Relaxed structures: Na4LiI5

One point defect at a time was put into Na4LiI5: Li vacancy; I vacancy (site 1 of 3); I vacancy (site 3 of 3). The perfect cell has 50 atoms. Its lattice was held, and the atoms relaxed.

Na4LiI5 (Immm), relaxed in r2SCAN:
{"group": "Immm", "cell": {"a": 4.492, "b": 6.402, "c": 22.582}, "sites": [["I", "2d", 0, 0.5, 0], ["I", "4j", 0, 0.5, 0.2007], ["I", "4j", 0, 0.5, 0.4067], ["Li", "2a", 0, 0, 0], ["Na", "4i", 0, 0, 0.1969], ["Na", "4i", 0, 0, 0.4009]]}

Na4LiI5 (Immm), relaxed in r2SCAN+D3(BJ)-ATM:
{"group": "Immm", "cell": {"a": 4.452, "b": 6.345, "c": 22.388}, "sites": [["I", "2d", 0, 0.5, 0], ["I", "4j", 0, 0.5, 0.2008], ["I", "4j", 0, 0.5, 0.4067], ["Li", "2a", 0, 0, 0], ["Na", "4i", 0, 0, 0.1967], ["Na", "4i", 0, 0, 0.4007]]}

A neutral Li vacancy in Na4LiI5 (Immm), 50-atom cell, relaxed in r2SCAN:
{"group": "C2/m", "cell": {"a": 14.919, "b": 22.582, "c": 11.032, "beta": 119.12}, "sites": [["I", "2c", 0, 0, 0.5], ["I", "4h", 0, 0.2009, 0.5], ["I", "4h", 0, 0.4055, 0.5], ["I", "4i", 0.0995, 0.5, 0.8998], ["I", "4i", 0.2125, 0, 0.3185], ["I", "8j", 0.0988, 0.2989, 0.8997], ["I", "8j", 0.1047, 0.0956, 0.8955], ["I", "8j", 0.1994, 0.4062, 0.2998], ["I", "8j", 0.1999, 0.2005, 0.3], ["Li", "4i", 0.1065, 0.5, 0.4091], ["Li", "4i", 0.1966, 0, 0.807], ["Na", "4g", 0, 0.1933, 0], ["Na", "4g", 0, 0.4003, 0], ["Na", "8j", 0.0988, 0.0987, 0.3969], ["Na", "8j", 0.0999, 0.3031, 0.3997], ["Na", "8j", 0.2007, 0.1974, 0.8], ["Na", "8j", 0.202, 0.4012, 0.8024]]}

A neutral Li vacancy in Na4LiI5 (Immm), 50-atom cell, relaxed in PBEsol:
{"group": "C2/m", "cell": {"a": 14.737, "b": 22.37, "c": 10.9, "beta": 119.03}, "sites": [["I", "2c", 0, 0, 0.5], ["I", "4h", 0, 0.2013, 0.5], ["I", "4h", 0, 0.4069, 0.5], ["I", "4i", 0.098, 0.5, 0.8979], ["I", "4i", 0.2153, 0, 0.3225], ["I", "8j", 0.0986, 0.2982, 0.8996], ["I", "8j", 0.1053, 0.0939, 0.8951], ["I", "8j", 0.1996, 0.408, 0.2994], ["I", "8j", 0.1999, 0.201, 0.3001], ["Li", "4i", 0.1021, 0.5, 0.4037], ["Li", "4i", 0.1989, 0, 0.8044], ["Na", "4g", 0, 0.1919, 0], ["Na", "4g", 0, 0.3998, 0], ["Na", "8j", 0.0987, 0.0989, 0.3967], ["Na", "8j", 0.1, 0.3041, 0.3999], ["Na", "8j", 0.2007, 0.1964, 0.8002], ["Na", "8j", 0.2019, 0.4008, 0.8024]]}

A neutral Li vacancy in Na4LiI5 (Immm), 50-atom cell, relaxed in r2SCAN+D3(BJ)-ATM:
{"group": "C2/m", "cell": {"a": 14.787, "b": 22.388, "c": 10.934, "beta": 119.12}, "sites": [["I", "2c", 0, 0, 0.5], ["I", "4h", 0, 0.2009, 0.5], ["I", "4h", 0, 0.4058, 0.5], ["I", "4i", 0.0997, 0.5, 0.9003], ["I", "4i", 0.2105, 0, 0.3153], ["I", "8j", 0.0989, 0.2987, 0.8998], ["I", "8j", 0.1039, 0.095, 0.8963], ["I", "8j", 0.1996, 0.4065, 0.3], ["I", "8j", 0.2001, 0.2007, 0.3001], ["Li", "4i", 0.1068, 0.5, 0.4103], ["Li", "4i", 0.1997, 0, 0.8096], ["Na", "4g", 0, 0.1933, 0], ["Na", "4g", 0, 0.4002, 0], ["Na", "8j", 0.0988, 0.0989, 0.3969], ["Na", "8j", 0.0999, 0.3033, 0.3998], ["Na", "8j", 0.2005, 0.1969, 0.8002], ["Na", "8j", 0.2018, 0.4009, 0.8023]]}

A neutral I vacancy (site 1 of 3) in Na4LiI5 (Immm), 50-atom cell, spin-polarized, relaxed in r2SCAN:
{"group": "C2/m", "cell": {"a": 14.919, "b": 22.582, "c": 11.032, "beta": 119.12}, "sites": [["I", "4h", 0, 0.0933, 0.5], ["I", "4h", 0, 0.2998, 0.5], ["I", "4i", 0.1006, 0, 0.9], ["I", "4i", 0.1994, 0.5, 0.302], ["I", "8j", 0.1, 0.2009, 0.8999], ["I", "8j", 0.1007, 0.4072, 0.8995], ["I", "8j", 0.1981, 0.301, 0.3014], ["I", "8j", 0.2008, 0.0929, 0.2998], ["Li", "2b", 0, 0.5, 0], ["Li", "4i", 0.1091, 0, 0.4136], ["Li", "4i", 0.2157, 0.5, 0.8245], ["Na", "4g", 0, 0.0995, 0], ["Na", "4g", 0, 0.3038, 0], ["Na", "8j", 0.0918, 0.4078, 0.4074], ["Na", "8j", 0.1014, 0.1972, 0.4004], ["Na", "8j", 0.2005, 0.0999, 0.7991], ["Na", "8j", 0.2011, 0.3019, 0.7988]]}

A neutral I vacancy (site 1 of 3) in Na4LiI5 (Immm), 50-atom cell, spin-polarized, relaxed in PBEsol:
{"group": "C2/m", "cell": {"a": 14.737, "b": 22.37, "c": 10.9, "beta": 119.03}, "sites": [["I", "4h", 0, 0.0918, 0.5], ["I", "4h", 0, 0.2992, 0.5], ["I", "4i", 0.0986, 0, 0.897], ["I", "4i", 0.1992, 0.5, 0.3018], ["I", "8j", 0.1001, 0.2013, 0.9001], ["I", "8j", 0.1013, 0.4087, 0.8996], ["I", "8j", 0.1975, 0.3011, 0.302], ["I", "8j", 0.2008, 0.0913, 0.2992], ["Li", "2b", 0, 0.5, 0], ["Li", "4i", 0.1067, 0, 0.4102], ["Li", "4i", 0.2179, 0.5, 0.8275], ["Na", "4g", 0, 0.0998, 0], ["Na", "4g", 0, 0.3049, 0], ["Na", "8j", 0.0912, 0.4083, 0.4079], ["Na", "8j", 0.1012, 0.1962, 0.4002], ["Na", "8j", 0.2006, 0.1001, 0.7988], ["Na", "8j", 0.2015, 0.3023, 0.7984]]}

A neutral I vacancy (site 1 of 3) in Na4LiI5 (Immm), 50-atom cell, spin-polarized, relaxed in r2SCAN+D3(BJ)-ATM:
{"group": "C2/m", "cell": {"a": 14.787, "b": 22.388, "c": 10.934, "beta": 119.12}, "sites": [["I", "4h", 0, 0.0933, 0.5], ["I", "4h", 0, 0.2998, 0.5], ["I", "4i", 0.0993, 0, 0.898], ["I", "4i", 0.1991, 0.5, 0.3017], ["I", "8j", 0.0999, 0.2008, 0.8999], ["I", "8j", 0.101, 0.4073, 0.8991], ["I", "8j", 0.1977, 0.3012, 0.3016], ["I", "8j", 0.2009, 0.0927, 0.2996], ["Li", "2b", 0, 0.5, 0], ["Li", "4i", 0.1058, 0, 0.4092], ["Li", "4i", 0.215, 0.5, 0.8233], ["Na", "4g", 0, 0.0996, 0], ["Na", "4g", 0, 0.3041, 0], ["Na", "8j", 0.091, 0.4087, 0.4083], ["Na", "8j", 0.1014, 0.1971, 0.4005], ["Na", "8j", 0.2007, 0.0999, 0.799], ["Na", "8j", 0.2014, 0.3017, 0.7987]]}

A neutral I vacancy (site 3 of 3) in Na4LiI5 (Immm), 50-atom cell, spin-polarized, relaxed in r2SCAN:
49
Lattice="-8.984 6.4018 0 -6.738 -3.2009 -11.2909 -6.738 -3.2009 11.2909" pbc="T T T"
I -11.239 -0.015 -6.751
I -6.738 0 -6.757
Na -15.726 3.196 -6.843
I -15.712 -0.015 -6.749
I -9.006 -3.195 -4.532
I -13.48 3.167 -4.534
Na -13.476 -0.125 -4.439
Na -17.968 0 -4.446
Na -8.979 0.025 -4.444
Na -4.497 -0.025 -4.444
Na -15.648 -3.197 -2.308
Na -11.304 -3.205 -2.308
Na -15.716 3.196 -2.246
Na -11.23 3.201 -2.244
Na -6.744 3.206 -2.246
I -20.21 0.01 -2.116
I -15.726 -0.01 -2.116
I -11.225 -0.011 -2.114
I -6.738 0 -2.096
I -2.251 0.011 -2.114
I -13.476 -3.201 -0.014
I -8.998 -3.193 -0.019
Li -9 -0.159 0.006
Li -17.968 0 0.001
Li -13.461 0.08 0.014
Li -4.476 0.159 0.006
I -13.476 3.14 -0.001
I -8.984 3.262 -0.001
Li -8.999 6.322 0.014
I -20.205 0.005 2.111
I -15.731 -0.005 2.111
I -11.206 0 2.123
I -6.738 0 2.111
I -2.27 0 2.123
Na -15.715 -3.207 2.233
Na -11.237 -3.195 2.233
Na -15.724 3.197 2.226
Na -11.23 3.201 2.237
Na -6.736 3.205 2.226
Na -13.472 0.005 4.448
I -8.975 -3.186 4.54
Na -17.968 0 4.461
Na -8.915 -0.001 4.511
Na -4.561 0.001 4.511
I -13.486 3.216 4.542
I -15.718 0.034 6.757
I -11.208 -0.006 6.759
Na -6.738 -3.076 6.852
I -11.216 -0.008 11.272

A neutral I vacancy (site 3 of 3) in Na4LiI5 (Immm), 50-atom cell, spin-polarized, relaxed in PBEsol:
49
Lattice="-8.8715 6.3322 0 -6.6536 -3.1661 -11.185 -6.6536 -3.1661 11.185" pbc="T T T"
Na -15.529 3.16 -6.799
I -15.513 -0.019 -6.675
I -11.095 -0.01 -6.681
I -6.654 0 -6.681
I -8.894 -3.156 -4.499
I -13.311 3.124 -4.501
Na -13.296 -0.135 -4.385
Na -17.743 0 -4.382
Na -8.864 0.032 -4.379
Na -4.443 -0.032 -4.379
Na -15.45 -3.17 -2.287
Na -11.164 -3.162 -2.287
Na -15.521 3.159 -2.227
Na -11.089 3.166 -2.227
Na -6.658 3.174 -2.227
I -19.962 0.014 -2.064
I -15.524 -0.014 -2.064
I -11.084 -0.008 -2.056
I -2.224 0.008 -2.056
I -6.654 0 -2.042
I -13.307 -3.166 -0.008
I -8.89 -3.163 -0.024
Li -8.882 -0.12 0.007
Li -17.743 0 -0.004
Li -13.297 0.059 0.013
Li -4.425 0.12 0.007
I -13.307 3.118 0
I -8.872 3.215 0
Li -8.882 6.273 0.013
I -19.954 0.004 2.055
I -15.532 -0.004 2.055
I -11.065 0.001 2.072
I -6.654 0 2.059
I -2.242 -0.001 2.072
Na -15.52 -3.173 2.216
Na -11.094 -3.159 2.216
Na -15.531 3.161 2.205
Na -11.089 3.166 2.223
Na -6.648 3.171 2.205
Na -17.743 0 4.396
Na -13.303 0.006 4.386
Na -8.807 -0.009 4.445
Na -4.5 0.009 4.445
I -8.866 -3.156 4.504
I -13.319 3.185 4.51
I -15.522 0.043 6.684
I -11.067 -0.01 6.687
Na -6.665 -3.031 6.8
I -11.071 -0.003 11.161

A neutral I vacancy (site 3 of 3) in Na4LiI5 (Immm), 50-atom cell, spin-polarized, relaxed in r2SCAN+D3(BJ)-ATM:
49
Lattice="-8.9042 6.3452 0 -6.6782 -3.1726 -11.1942 -6.6782 -3.1726 11.1942" pbc="T T T"
Na -15.589 3.168 -6.787
I -15.572 -0.015 -6.691
I -11.139 -0.014 -6.693
I -6.678 0 -6.697
I -8.929 -3.165 -4.495
I -13.362 3.134 -4.498
Na -13.354 -0.136 -4.404
Na -17.808 0 -4.403
Na -8.898 0.029 -4.402
Na -4.458 -0.029 -4.402
Na -15.495 -3.173 -2.301
Na -11.217 -3.172 -2.301
Na -15.579 3.166 -2.23
Na -11.13 3.173 -2.231
Na -6.682 3.179 -2.23
I -20.036 0.013 -2.098
I -15.581 -0.013 -2.098
I -11.128 -0.009 -2.094
I -6.678 0 -2.078
I -2.228 0.009 -2.094
I -13.356 -3.173 -0.012
I -8.922 -3.172 -0.024
Li -8.918 -0.126 0.009
Li -17.808 0 -0.005
Li -13.34 0.064 0.02
Li -4.438 0.126 0.009
I -13.355 3.132 -0.002
I -8.905 3.214 -0.002
Li -8.921 6.281 0.02
I -20.028 0.004 2.092
I -15.589 -0.004 2.092
I -11.106 0.002 2.106
I -6.678 0 2.094
I -2.25 -0.002 2.106
Na -15.579 -3.18 2.217
Na -11.134 -3.166 2.217
Na -15.588 3.168 2.205
Na -11.13 3.173 2.222
Na -6.673 3.177 2.205
Na -17.808 0 4.419
Na -13.35 0.005 4.407
I -8.896 -3.158 4.502
Na -8.817 -0.001 4.487
Na -4.539 0.001 4.487
I -13.367 3.188 4.504
I -15.577 0.038 6.696
I -11.105 -0.008 6.699
Na -6.681 -3.036 6.79
I -11.113 0 11.17
